Relaxed structures: Ti10ZnSb5

One point defect at a time was put into Ti10ZnSb5: Ti vacancy (15-fold site); Sb vacancy (next to 10 Ti); Ti-on-Sb antisite (next to 10 Ti). The perfect cell has 32 atoms. Its lattice was held, and the atoms relaxed.

Ti10ZnSb5 (C2), relaxed in r2SCAN:
{"group": "C2", "cell": {"a": 11.72, "b": 10.474, "c": 5.259, "beta": 116.66}, "sites": [["Sb", "2b", 0, 0.9999, 0.5], ["Sb", "4c", 0.1635, 0.3365, 0.9135], ["Sb", "4c", 0.1635, 0.6635, 0.4135], ["Ti", "2a", 0, 0.5001, 0], ["Ti", "2b", 0, 0.5, 0.5], ["Ti", "4c", 0.076, 0.7776, 0.8337], ["Ti", "4c", 0.076, 0.2224, 0.3187], ["Ti", "4c", 0.2224, 0.076, 0.9798], ["Ti", "4c", 0.2224, 0.924, 0.4649], ["Zn", "2a", 0, 0, 0]]}

Ti10ZnSb5 (C2), relaxed in PBEsol:
{"group": "C2", "cell": {"a": 11.625, "b": 10.403, "c": 5.187, "beta": 116.5}, "sites": [["Sb", "2b", 0, 0, 0.5], ["Sb", "4c", 0.164, 0.664, 0.414], ["Sb", "4c", 0.164, 0.336, 0.914], ["Ti", "2a", 0, 0.5, 0], ["Ti", "2b", 0, 0.5, 0.5], ["Ti", "4c", 0.0757, 0.7778, 0.8325], ["Ti", "4c", 0.0757, 0.2222, 0.3193], ["Ti", "4c", 0.2222, 0.0757, 0.9788], ["Ti", "4c", 0.2222, 0.9243, 0.4655], ["Zn", "2a", 0, 0, 0]]}

A neutral Ti vacancy (15-fold site) in Ti10ZnSb5 (C2), 32-atom cell, relaxed in r2SCAN:
31
Lattice="5.2372 -5.2372 2.6294 5.2372 5.2372 -2.6294 0 0 10.5176" pbc="T T T"
Ti 4.43 2.919 -1.293
Ti 5.233 0.01 0.017
Sb 6.94 -1.726 1.302
Ti 2.365 -0.857 1.305
Ti 8.102 0.771 1.274
Sb 3.455 1.708 1.292
Ti 6.036 2.907 1.341
Ti 5.219 0.06 2.598
Zn 5.25 5.211 2.614
Sb 3.626 -1.758 3.943
Sb 6.957 1.708 3.937
Ti 4.423 2.892 3.862
Ti 8.18 -0.803 3.987
Ti 2.355 0.799 3.999
Sb 5.28 -5.143 5.223
Ti 5.212 0.065 5.273
Sb 5.245 5.205 5.258
Ti 2.349 -0.799 6.506
Ti 8.172 0.799 6.515
Sb 6.943 -1.689 6.614
Sb 3.502 1.733 6.598
Ti 6.043 2.862 6.602
Ti 4.44 -2.896 6.671
Ti 5.193 0.015 7.901
Zn 5.25 5.22 7.887
Ti 6.006 -2.923 9.168
Sb 3.512 -1.712 9.221
Ti 2.352 0.806 9.212
Sb 6.935 1.707 9.199
Ti 8.132 -0.793 9.25
Ti 4.425 -2.913 11.84

A neutral Ti vacancy (15-fold site) in Ti10ZnSb5 (C2), 32-atom cell, relaxed in PBEsol:
31
Lattice="5.2017 -5.2017 2.5933 5.2017 5.2017 -2.5933 0 0 10.3734" pbc="T T T"
Ti 4.404 2.911 -1.269
Ti 5.191 0.009 0.023
Sb 6.897 -1.721 1.286
Ti 2.351 -0.851 1.297
Ti 8.042 0.761 1.259
Sb 3.414 1.702 1.278
Ti 5.987 2.894 1.315
Ti 5.179 0.06 2.56
Zn 5.212 5.174 2.576
Ti 4.395 2.875 3.818
Sb 3.598 -1.759 3.893
Ti 8.131 -0.79 3.917
Ti 2.343 0.783 3.947
Sb 6.912 1.703 3.883
Sb 5.25 -5.09 5.146
Ti 5.176 0.063 5.201
Sb 5.212 5.17 5.185
Ti 2.33 -0.789 6.421
Ti 8.117 0.79 6.435
Sb 6.902 -1.685 6.517
Sb 3.476 1.728 6.509
Ti 5.999 2.846 6.508
Ti 4.412 -2.879 6.581
Ti 5.163 0.008 7.789
Ti 5.964 -2.91 9.042
Sb 3.485 -1.709 9.094
Ti 8.082 -0.782 9.119
Ti 2.338 0.795 9.081
Sb 6.888 1.698 9.074
Zn 0.015 -0.014 10.371
Ti 4.396 -2.898 11.667

A neutral Sb vacancy (next to 10 Ti) in Ti10ZnSb5 (C2), 32-atom cell, relaxed in r2SCAN:
31
Lattice="5.2372 -5.2372 2.6294 5.2372 5.2372 -2.6294 0 0 10.5176" pbc="T T T"
Ti 4.425 2.847 -1.384
Ti 5.216 -0.009 0.009
Sb 5.213 5.203 -0.012
Ti 8.164 0.845 1.248
Sb 6.952 -1.695 1.326
Ti 2.346 -0.788 1.279
Sb 3.551 1.753 1.326
Ti 6.107 2.923 1.36
Zn 5.207 5.205 2.63
Ti 5.494 0.265 2.67
Ti 6.07 -2.942 3.896
Ti 4.471 2.832 3.937
Sb 3.65 -1.62 4.009
Ti 8.052 -0.708 3.982
Ti 2.31 0.791 3.955
Ti 5.543 0.313 5.202
Sb 5.218 5.214 5.272
Sb 6.881 -1.755 6.548
Ti 2.182 -1.021 6.514
Ti 8.129 0.78 6.541
Ti 4.247 -3.049 6.624
Sb 3.461 1.613 6.552
Ti 5.993 2.882 6.651
Ti 5.252 0.011 7.88
Zn 5.22 5.218 7.889
Sb 3.48 -1.723 9.138
Ti 5.996 -2.908 9.173
Ti 8.101 -0.846 9.23
Sb 6.953 1.702 9.219
Ti 2.313 0.802 9.269
Ti 4.44 -2.902 11.885

A neutral Sb vacancy (next to 10 Ti) in Ti10ZnSb5 (C2), 32-atom cell, relaxed in PBEsol:
31
Lattice="5.2017 -5.2017 2.5933 5.2017 5.2017 -2.5933 0 0 10.3734" pbc="T T T"
Ti 4.403 2.83 -1.36
Ti 5.188 -0.006 0.02
Sb 5.177 5.169 -0.01
Ti 8.11 0.841 1.24
Sb 6.917 -1.688 1.307
Ti 2.327 -0.778 1.272
Sb 3.525 1.749 1.306
Ti 6.068 2.905 1.337
Ti 5.438 0.244 2.636
Zn 5.174 5.168 2.595
Ti 6.028 -2.926 3.844
Sb 3.624 -1.612 3.949
Ti 8.004 -0.707 3.924
Ti 2.29 0.784 3.898
Ti 4.43 2.822 3.885
Ti 5.495 0.308 5.116
Sb 5.185 5.179 5.198
Ti 2.17 -1.015 6.431
Ti 4.22 -3.027 6.534
Sb 6.836 -1.745 6.455
Ti 8.076 0.776 6.456
Sb 3.431 1.608 6.463
Ti 5.951 2.862 6.552
Ti 5.213 0.011 7.766
Zn 5.183 5.182 7.781
Ti 5.952 -2.89 9.049
Sb 3.458 -1.709 9.031
Ti 8.05 -0.838 9.094
Ti 2.295 0.797 9.137
Sb 6.913 1.692 9.089
Ti 4.417 -2.884 11.716

A neutral Ti-on-Sb antisite (next to 10 Ti) in Ti10ZnSb5 (C2), 32-atom cell, relaxed in r2SCAN:
32
Lattice="5.2372 -5.2372 2.6294 5.2372 5.2372 -2.6294 0 0 10.5176" pbc="T T T"
Ti 4.408 2.881 -1.382
Sb 5.244 5.179 -0.009
Ti 2.352 -0.801 1.245
Sb 6.928 -1.712 1.308
Ti 8.135 0.812 1.341
Sb 3.528 1.746 1.323
Ti 6.084 2.885 1.441
Ti 5.376 0.151 2.658
Ti 6.043 -2.953 3.889
Ti 4.539 2.814 3.944
Sb 3.596 -1.673 3.991
Ti 8.041 -0.696 3.968
Ti 2.306 0.777 3.962
Ti 7.049 1.807 4.038
Ti 5.388 0.131 5.245
Zn 10.439 -0.002 5.257
Ti 2.268 -0.826 6.492
Ti 8.104 0.77 6.533
Ti 4.457 -2.947 6.556
Sb 6.972 -1.747 6.569
Sb 3.485 1.672 6.573
Ti 5.975 2.883 6.6
Ti 5.244 -0.019 7.899
Sb 10.457 0.01 7.895
Sb 3.447 -1.759 9.052
Ti 6.007 -2.877 9.17
Ti 8.135 -0.824 9.24
Sb 6.93 1.698 9.23
Ti 2.333 0.793 9.268
Ti 5.169 -0.042 10.492
Zn 10.455 -0.005 10.516
Ti 4.412 -2.887 11.864

A neutral Ti-on-Sb antisite (next to 10 Ti) in Ti10ZnSb5 (C2), 32-atom cell, relaxed in PBEsol:
32
Lattice="5.2017 -5.2017 2.5933 5.2017 5.2017 -2.5933 0 0 10.3734" pbc="T T T"
Ti 4.383 2.862 -1.36
Sb 5.208 5.144 -0.007
Ti 2.333 -0.791 1.231
Sb 6.886 -1.703 1.291
Ti 8.079 0.808 1.324
Sb 3.502 1.742 1.303
Ti 6.044 2.863 1.412
Ti 5.339 0.151 2.622
Ti 6.004 -2.932 3.84
Sb 3.571 -1.664 3.92
Ti 7.99 -0.689 3.912
Ti 2.295 0.77 3.906
Ti 4.507 2.797 3.893
Ti 7.006 1.8 3.997
Zn 10.367 -0.007 5.185
Ti 5.342 0.124 5.174
Ti 2.251 -0.825 6.398
Ti 4.422 -2.935 6.469
Sb 6.927 -1.74 6.477
Ti 8.054 0.765 6.456
Sb 3.454 1.664 6.483
Ti 5.932 2.867 6.52
Ti 5.207 -0.019 7.788
Sb 10.392 0.004 7.784
Sb 3.42 -1.747 8.938
Ti 5.96 -2.86 9.045
Ti 8.08 -0.814 9.106
Ti 2.314 0.788 9.137
Sb 6.888 1.691 9.106
Ti 5.135 -0.041 10.349
Zn 10.38 0 10.372
Ti 4.386 -2.87 11.685
